Relaxed point defects in Cd2Al2O5 (Ima2)

Each is one defect in a periodic cell, named by the atoms that it adds and removes. Nearby atoms may have rearranged, and its site needn't be the most stable one. Unless it was free, the lattice is the bulk crystal's, which may come from another functional.

Al in place of one O atom (Al21Cd20O49, charge +2, atomic moments summing to 0.5 μB), loosely relaxed in r2SCAN:
90
Lattice="-6.9406 2.7023 7.9706 6.9406 2.7023 7.9706 -6.9406 8.1068 -2.6569" pbc="T T T"
O -4.983 8.461 -0.207
O -1.897 3.063 -0.073
Al -6.898 8.095 -0.059
Cd -5.435 5.244 0.093
O -0.244 1.239 1.212
O -6.713 6.839 1.393
O -3.49 7.261 1.901
O -4.998 4.939 2.408
O -1.948 4.949 2.41
Cd -8.397 7.992 2.506
Cd -1.48 2.773 2.647
Al -6.875 5.355 2.641
Al -0.081 5.355 2.643
Cd -1.599 8.257 2.622
Cd -5.37 8.262 2.663
Al -3.476 5.702 2.766
O -0.156 1.419 3.84
O -0.303 6.818 3.803
O -7.211 9.301 3.83
O -6.637 6.58 4.048
O 0.176 4.168 4.065
O -3.458 6.165 4.484
O -10.435 10.013 4.601
O -9.178 7.472 4.901
O -4.965 8.528 5.023
O -4.984 3.037 5.072
O -1.951 8.529 5.096
O 1.97 2.392 5.165
O -1.963 3.014 5.163
Al -6.787 8.083 5.207
Al -0.115 8.069 5.201
Al -0.023 2.664 5.273
Cd -1.604 5.204 5.329
Al -3.464 7.727 5.333
Cd -1.517 10.694 5.302
Cd -5.304 5.225 5.408
Cd -8.25 5.436 5.422
Cd -5.409 10.711 5.429
Al -3.488 2.254 5.489
Al -10.438 8.519 5.519
Al 3.479 3.163 5.607
Cd 1.377 5.36 5.557
O -0.292 6.649 6.478
O -7.248 9.448 6.466
O -7.065 4.043 6.572
O 0.302 9.255 6.649
O 0.171 3.865 6.749
O -6.693 6.85 6.67
O -3.479 7.233 7.01
O -10.409 8.836 7.239
O 3.459 3.473 7.374
O -4.963 4.994 7.802
Cd -1.56 8.216 7.826
O -4.994 10.392 7.75
O -8.886 11.137 7.849
O -1.973 4.986 7.862
O 1.909 5.771 7.862
O -1.925 10.388 7.859
Al -6.987 10.787 7.911
Cd -5.415 2.804 8.038
Cd -1.547 2.802 7.965
Al -6.876 5.373 7.997
Al -0.089 5.391 8.014
Cd -8.434 7.945 7.971
Cd -5.355 8.189 7.97
Al -3.469 5.813 8.052
Al -10.418 10.386 8.136
Al 3.474 5.045 8.22
Al -3.471 11.147 8.157
O -0.397 6.872 9.184
O -7.061 9.304 9.157
O -6.782 12.014 9.339
O 0.199 4.154 9.379
O -6.523 6.621 9.411
O -3.501 11.501 9.928
O 3.477 4.604 9.964
Al -3.431 7.461 10.117
Cd -5.521 10.668 10.576
Cd -1.777 5.275 10.72
Cd 1.501 5.455 10.705
Cd -5.162 5.303 10.775
O -4.721 8.503 10.753
O -2.176 8.528 10.768
O -0.27 6.635 11.814
Al -3.477 9.075 12.03
O -6.618 12.196 11.993
O -4.756 10.157 12.875
O -3.447 7.545 12.973
O -1.95 5.063 13.243
Al 0.013 5.361 13.242

Al in place of one O atom (Al21Cd20O49, charge +4, atomic moments summing to 0.6 μB), loosely relaxed in r2SCAN:
90
Lattice="-6.9406 2.7023 7.9706 6.9406 2.7023 7.9706 -6.9406 8.1068 -2.6569" pbc="T T T"
O -2.282 3.269 -0.378
O -5.022 8.499 -0.173
Cd -5.381 5.244 0.024
Al -6.852 8.005 0.114
O -0.17 2.12 1.124
O -6.674 6.642 1.284
O -7.054 9.421 1.403
O -3.496 7.287 1.946
O -1.845 5.046 2.443
O -4.958 4.967 2.499
Cd -1.486 2.856 2.839
O 0.606 3.939 2.759
Al -3.425 5.729 2.842
Cd -8.51 7.937 2.77
Cd -1.595 8.243 2.769
Cd -5.345 8.095 2.904
Cd 2.004 2.283 3.459
O -6.745 6.759 3.926
O -0.198 6.562 4.16
O -7.298 9.479 4.159
O -3.475 6.156 4.59
O -10.397 10.053 4.626
O -1.882 3.107 5.11
O -8.943 7.7 5.142
O -1.965 8.458 5.083
O -5.012 3.105 5.299
Cd -5.43 5.276 5.348
Al 0.012 8.123 5.306
O -5.05 8.399 5.288
Al -7.03 8.058 5.368
Cd -5.38 10.609 5.405
Al -3.434 2.392 5.548
Al -0.103 2.538 5.529
Cd -1.544 5.317 5.451
Cd 1.601 5.64 5.455
Al -3.466 7.693 5.507
Al -10.428 8.514 5.533
Cd -1.603 10.58 5.512
O 1.954 2.214 5.577
Al 3.501 3.078 5.674
O 0.256 4.133 6.329
O 0.233 9.659 6.525
O -6.824 6.596 6.596
O -0.245 6.957 6.765
O -7.19 9.304 6.784
O -3.372 7.344 7.251
O -10.424 8.913 7.276
O 3.502 3.5 7.385
Al -7.619 5.281 7.477
O -4.854 5.037 7.823
O -1.864 4.982 7.772
O -4.928 10.508 7.804
O -1.831 10.566 7.842
O -8.936 11.249 7.803
Cd -5.452 2.881 7.893
O 1.825 5.752 7.87
Cd -5.334 8.378 7.945
Al -6.936 10.856 7.949
Al -0.02 5.398 7.962
Al -3.321 5.8 8.092
Cd -8.514 8.05 8.111
Cd -1.527 8.273 8.107
Cd -1.596 2.793 8.189
Al 3.349 5.05 8.23
Al -10.426 10.427 8.178
Al -3.408 11.264 8.193
O 0.232 3.923 9.124
Al -5.724 5.941 9.166
O -0.313 6.604 9.405
O -7.221 9.643 9.369
O -3.781 6.234 9.808
O -3.388 11.681 9.927
O 3.532 4.704 9.958
O -4.977 8.754 10.416
O -2.025 8.434 10.488
Al 0.06 8.033 10.608
Al -6.872 8.383 10.623
Cd -1.583 5.313 10.725
Cd 1.537 5.516 10.657
Cd -5.338 10.872 10.661
Al -3.614 7.765 10.78
O 0.263 4.15 11.815
O -6.748 12.065 11.828
O -0.235 6.848 12.036
O -3.655 7.169 12.5
O -2.046 4.977 13
Cd -1.698 8.257 12.961
Al -0.051 5.361 13.22
O -5.024 10.488 13.195
O -0.512 6.488 14.608

Al in place of one O atom (Al21Cd20O49, charge -2, atomic moments summing to 0.6 μB), loosely relaxed in r2SCAN:
90
Lattice="-6.9406 2.7023 7.9706 6.9406 2.7023 7.9706 -6.9406 8.1068 -2.6569" pbc="T T T"
O -5.043 8.329 -0.163
O -1.933 3.122 -0.067
Al -6.999 8.025 -0.024
O -0.242 1.385 1.319
O -6.76 6.755 1.319
O -7.17 9.421 1.304
O -3.468 7.326 1.901
O -4.998 4.99 2.398
O -1.94 4.989 2.396
Cd -1.51 2.828 2.685
Al -6.939 5.437 2.654
Al -3.469 5.746 2.703
Cd -1.539 8.249 2.658
Cd -5.396 8.251 2.655
Cd 1.48 2.462 2.831
Cd -8.435 8.097 2.76
O 0.16 4.097 3.98
O -6.542 6.782 3.958
O -0.389 6.774 3.962
O -7.219 9.519 3.964
O -3.467 6.215 4.391
O -10.409 9.991 4.607
O -4.963 8.586 5.036
O -1.972 8.582 5.032
O -4.979 3.062 5.11
O -1.959 3.065 5.111
O 1.958 2.335 5.223
Cd -5.374 5.29 5.243
Cd -1.563 5.29 5.248
O -8.851 7.77 5.21
Al 0.003 2.74 5.322
Al -3.468 7.758 5.276
Al -6.842 8.127 5.301
Al -0.093 8.125 5.3
Cd -8.377 5.595 5.408
Cd 1.439 5.594 5.405
Cd -5.394 10.72 5.386
Cd -1.546 10.718 5.387
Al -3.469 2.324 5.523
Al -10.409 8.456 5.546
Al 3.472 3.142 5.568
O -7.313 4.018 6.631
O 0.371 4.024 6.626
O -6.676 6.778 6.605
O -0.262 6.781 6.609
O -7.107 9.444 6.594
O 0.171 9.447 6.587
O -3.468 7.07 6.847
O 3.47 3.506 7.341
O -10.41 8.814 7.291
O -5.048 4.823 7.441
O -1.896 4.827 7.451
Al -3.474 5.517 7.673
O -1.974 10.353 7.848
O -8.839 11.037 7.804
Al -6.917 5.4 7.91
Al -0.023 5.401 7.912
O 1.935 5.824 7.907
O -4.964 10.355 7.852
Al -6.881 10.731 7.947
Cd -8.337 7.999 7.969
Cd 1.398 7.998 7.968
Cd -5.418 2.761 8.084
Cd -1.521 2.763 8.086
Al -10.41 10.379 8.131
Al 3.472 5.068 8.203
Al -3.468 11.165 8.2
Cd -4.995 8.105 8.335
Cd -1.948 8.103 8.348
O 0.244 4.084 9.286
O -6.599 6.762 9.257
O -0.339 6.758 9.264
O -7.12 9.464 9.295
O -6.71 12.129 9.271
Al -3.473 6.163 9.858
O -3.468 11.59 9.934
O 3.472 4.591 9.951
Al -6.937 8.136 10.623
Cd 1.511 5.53 10.655
Cd -5.441 10.793 10.726
Cd -1.481 5.172 10.81
O -5.057 8.683 10.879
O -1.874 8.692 10.885
Al -3.463 8.048 11.222
O -6.657 12.214 11.929
O -0.156 6.807 11.957
O -3.469 7.53 12.947
O -1.956 5.035 13.195
O -5.024 10.47 13.18
Al 0 5.441 13.294

Al in place of one Cd atom (Al21Cd19O50, charge +1), loosely relaxed in r2SCAN:
90
Lattice="-6.9406 2.7023 7.9706 6.9406 2.7023 7.9706 -6.9406 8.1068 -2.6569" pbc="T T T"
O -6.408 7.18 -1.729
O -1.935 3.081 -0.251
Al -6.846 8.154 -0.071
Cd -5.375 5.272 -0.025
O -4.983 8.557 0.111
O -6.691 6.615 1.076
O -7.226 9.319 1.448
O -0.303 1.564 1.477
O -3.419 7.287 1.962
O -1.938 4.982 2.428
O -5.002 4.997 2.617
Cd -5.386 8.254 2.583
Cd -8.502 8.009 2.749
Cd -1.573 2.813 2.84
Al -3.443 5.755 2.849
Cd -1.539 8.192 2.808
O 0.237 3.96 3.837
O -6.709 6.904 3.783
O -0.255 6.644 4.061
O -7.208 9.661 4.115
O -3.414 6.211 4.579
O -10.706 10.115 4.701
O -8.937 7.817 5.097
O -1.989 3.122 5.208
Cd -5.399 5.311 5.173
O -4.976 8.491 5.204
O -1.911 8.527 5.173
O 1.93 2.336 5.261
Al 0.006 2.724 5.308
Cd 1.56 5.525 5.253
Al -6.917 8.126 5.27
Al 0.078 8.154 5.274
Cd -5.386 10.675 5.278
O -5.06 3.14 5.449
Cd -1.524 5.323 5.432
Cd -8.533 5.607 5.39
Al 3.485 3.06 5.52
Al -3.443 7.726 5.516
Al -10.469 8.541 5.549
Cd -1.6 10.712 5.511
Al -3.502 2.362 5.583
O 0.266 4.227 6.472
O -6.665 6.561 6.454
O -7.166 9.269 6.749
O -7.116 3.76 6.84
O -0.229 7.018 6.758
O -3.521 7.166 7.226
O 3.493 3.512 7.251
O -10.4 8.925 7.291
Al -5.592 2.821 7.458
O -1.938 4.991 7.778
O -1.938 10.384 7.772
O -8.883 11.202 7.76
O -4.971 4.622 7.911
Al 0.011 5.406 7.936
O 1.954 5.804 7.913
Cd -5.371 8.245 7.935
O -4.975 10.418 7.892
Al -6.925 10.804 7.928
Al -6.943 5.36 7.959
Cd -1.587 2.808 8.09
Cd -8.48 7.98 8.073
Cd -1.622 8.183 8.096
Al 3.492 5.038 8.166
Al -3.524 5.62 8.152
Al -10.399 10.458 8.201
Al -3.442 11.184 8.185
O 0.27 3.921 9.126
O -6.624 6.852 9.101
O -0.268 6.589 9.405
O -7.188 9.623 9.389
O 3.503 4.596 9.905
O -3.494 6.184 9.865
O -3.477 11.677 9.924
O -1.967 8.504 10.414
Cd 1.532 5.513 10.507
O -4.996 8.487 10.536
Cd -5.421 5.288 10.619
Al -6.926 8.102 10.58
Al -0.016 8.117 10.566
Cd -5.391 10.656 10.564
Cd -1.58 5.274 10.702
Al -3.469 7.708 10.803
O 0.276 4.202 11.777
O -6.549 12.105 11.795
O -0.295 6.937 12.082
O -3.435 7.273 12.544
O -1.944 4.97 13.104
Al -0.064 5.407 13.186
O -4.993 10.378 13.208
